Relaxed structures: C2/m Ta2Te3(20-1) on Pm-3m SrMg(110)

4 cells of Ta2Te3(20-1) on 6 of SrMg(110), with [010] along [1-11]; the film is strained by +2.9% and −0.3% in the plane and −1.2% along its normal. The learned potential PET-MAD placed the film on the substrate, for up to three pairs of terminations. DFT then relaxed up to 6 Å on each side of the interface, with the rest of the substrate held and the rest of the film rigid, and the same atoms of each slab alone.

The interface (24 Mg, 24 Sr, 32 Ta and 48 Te atoms), relaxed in r2SCAN+rVV10:
128
Lattice="4.1791 5.9101 0 -16.7163 11.8202 0 0 0 36" pbc="T T F"
Sr 0 2.946 6.558
Sr -8.358 8.857 6.558
Sr -4.179 8.857 6.558
Sr 0 8.857 6.558
Sr -12.537 14.767 6.558
Sr -8.358 14.767 6.558
Mg -6.269 5.902 6.764
Mg -2.09 5.902 6.764
Mg 2.089 5.902 6.764
Mg -14.627 11.812 6.764
Mg -10.448 11.812 6.764
Mg -6.269 11.812 6.764
Mg -2.087 2.956 9.457
Mg 2.092 2.956 9.457
Mg -10.445 8.866 9.457
Mg -6.266 8.866 9.457
Mg -2.087 8.866 9.457
Mg -10.445 14.776 9.457
Sr 0.001 -0.001 9.565
Sr -8.358 5.909 9.565
Sr -4.179 5.909 9.565
Sr 0 5.909 9.565
Sr -12.537 11.819 9.565
Sr -8.358 11.819 9.565
Sr -4.145 2.949 12.432
Sr -12.476 8.94 12.418
Sr -4.154 8.866 12.392
Sr -12.609 14.674 12.389
Sr -0.048 2.9 12.478
Mg -6.236 5.898 12.525
Mg -1.997 5.914 12.514
Mg 1.952 5.88 12.457
Sr -8.291 9 12.47
Mg -10.339 11.901 12.631
Mg -6.203 11.907 12.63
Mg -14.776 11.731 12.696
Mg -2.084 8.869 15.21
Mg -10.227 14.963 15.228
Sr 3.681 5.378 15.342
Mg -10.466 9.15 15.344
Mg -1.986 2.712 15.376
Sr -3.946 5.699 15.385
Sr -8.181 6.427 15.4
Mg -6.047 9.304 15.397
Sr -12.496 12.014 15.397
Mg 1.383 2.47 15.568
Sr -0.091 5.808 15.573
Sr -8.337 12.077 15.592
Te -12.912 14.6 17.344
Te -5.743 7.194 17.479
Te -3.556 10.031 17.471
Te -14.969 11.587 17.454
Te -3.897 3.689 18.104
Te -1.942 6.722 18.112
Te -11.096 11.042 18.14
Te -9.213 14.116 18.101
Te -0.086 3.26 18.175
Te 2.007 6.22 18.173
Te -9.54 7.668 18.206
Te -7.38 10.564 18.252
Ta -7.438 6.148 19.422
Ta -14.678 13.63 19.38
Ta -12.64 16.534 19.362
Ta -5.309 9.12 19.464
Ta -11.59 13.514 19.637
Ta -4.278 6.103 19.66
Ta -2.122 9.13 19.688
Ta -13.553 10.646 19.655
Ta -1.839 4.516 19.997
Ta 0.19 7.4 19.99
Ta -11.31 8.871 20.017
Ta -9.126 11.943 20.008
Ta -0.784 1.535 20.319
Ta 1.287 4.486 20.337
Ta -8.11 8.884 20.358
Ta -6.025 11.843 20.364
Te -15.365 11.848 21.429
Te -5.992 7.354 21.502
Te -3.878 10.319 21.527
Te -9.529 14.35 21.541
Te -13.266 14.807 21.477
Te -4.225 3.928 21.555
Te -2.195 6.912 21.553
Te -11.522 11.347 21.552
Te -0.522 3.54 22.259
Te 1.568 6.495 22.259
Te -9.925 7.973 22.259
Te -7.835 10.928 22.259
Te -6.326 5.389 24.677
Te -4.236 8.344 24.677
Te -13.639 12.776 24.677
Te -11.55 15.731 24.677
Te -2.57 4.941 25.361
Te -0.48 7.896 25.361
Te -11.972 9.373 25.361
Te -9.883 12.328 25.361
Te -0.819 1.497 25.476
Te 1.27 4.452 25.476
Te -8.133 8.884 25.476
Te -6.043 11.839 25.476
Ta -6.023 7.386 26.616
Ta -3.934 10.341 26.616
Ta -15.426 11.819 26.616
Ta -13.337 14.774 26.616
Ta -4.978 4.427 26.892
Ta -2.889 7.382 26.892
Ta -12.292 11.814 26.892
Ta -10.202 14.769 26.892
Ta -2.589 2.737 27.241
Ta -0.5 5.692 27.241
Ta -9.902 10.125 27.241
Ta -7.813 13.08 27.241
Ta 0.553 2.739 27.585
Ta 2.642 5.695 27.585
Ta -8.85 7.172 27.585
Ta -6.761 10.127 27.585
Te -6.722 5.668 28.727
Te -4.633 8.624 28.727
Te -14.036 13.056 28.727
Te -11.946 16.011 28.727
Te -2.906 5.177 28.764
Te -0.816 8.132 28.764
Te -12.308 9.61 28.764
Te -10.219 12.565 28.764
Te -1.273 1.81 29.503
Te 0.816 4.765 29.503
Te -8.587 9.198 29.503
Te -6.497 12.153 29.503

The strained slab of C2/m Ta2Te3(20-1) alone (32 Ta and 48 Te atoms), relaxed in r2SCAN+rVV10:
80
Lattice="4.1791 5.9101 0 -16.7163 11.8202 0 0 0 25.6" pbc="T T F"
Te -5.59 7.134 6.808
Te -3.507 10.086 6.813
Te -14.997 11.567 6.814
Te -12.908 14.515 6.808
Te -0.125 3.264 7.544
Te -4.014 3.799 7.519
Te 1.977 6.217 7.535
Te -1.802 6.666 7.532
Te -9.521 7.689 7.535
Te -7.436 10.655 7.544
Te -11.201 11.098 7.532
Te -9.24 14.143 7.519
Ta -7.363 6.173 8.774
Ta -5.271 9.112 8.764
Ta -14.667 13.554 8.763
Ta -12.596 16.504 8.773
Ta -4.227 6.288 9.069
Ta -2.248 9.076 9.065
Ta -13.622 10.72 9.065
Ta -11.657 13.508 9.07
Ta -1.902 4.399 9.383
Ta 0.306 7.514 9.377
Ta -11.303 8.827 9.377
Ta -9.098 11.953 9.383
Ta -0.853 1.559 9.64
Ta 1.254 4.516 9.629
Ta -8.156 8.938 9.628
Ta -6.072 11.911 9.641
Te -4.314 4.01 10.906
Te -2.11 6.885 10.919
Te -6.028 7.439 10.864
Te -3.932 10.388 10.857
Te -11.51 11.316 10.92
Te -15.425 11.865 10.855
Te -9.539 14.356 10.906
Te -13.343 14.824 10.865
Te -0.505 3.537 11.596
Te 1.585 6.492 11.596
Te -9.908 7.97 11.596
Te -7.818 10.925 11.596
Te -6.309 5.386 14.014
Te -4.219 8.341 14.014
Te -13.622 12.773 14.014
Te -11.533 15.728 14.014
Te -2.553 4.937 14.698
Te -0.463 7.893 14.698
Te -11.955 9.37 14.698
Te -9.866 12.325 14.698
Te -0.802 1.494 14.813
Te 1.287 4.449 14.813
Te -8.116 8.881 14.813
Te -6.026 11.836 14.813
Ta -6.006 7.383 15.952
Ta -3.917 10.338 15.952
Ta -15.409 11.816 15.952
Ta -13.32 14.771 15.952
Ta -4.961 4.424 16.228
Ta -2.872 7.379 16.228
Ta -12.275 11.811 16.228
Ta -10.185 14.766 16.228
Ta -2.572 2.734 16.578
Ta -0.483 5.689 16.578
Ta -9.885 10.122 16.578
Ta -7.796 13.077 16.578
Ta 0.57 2.736 16.922
Ta 2.659 5.691 16.922
Ta -8.833 7.169 16.922
Ta -6.744 10.124 16.922
Te -2.889 5.174 18.101
Te -6.705 5.665 18.064
Te -0.799 8.129 18.101
Te -4.616 8.62 18.064
Te -12.291 9.607 18.101
Te -10.202 12.562 18.101
Te -14.019 13.053 18.064
Te -11.929 16.008 18.064
Te -1.256 1.807 18.84
Te 0.833 4.762 18.84
Te -8.57 9.195 18.84
Te -6.48 12.15 18.84
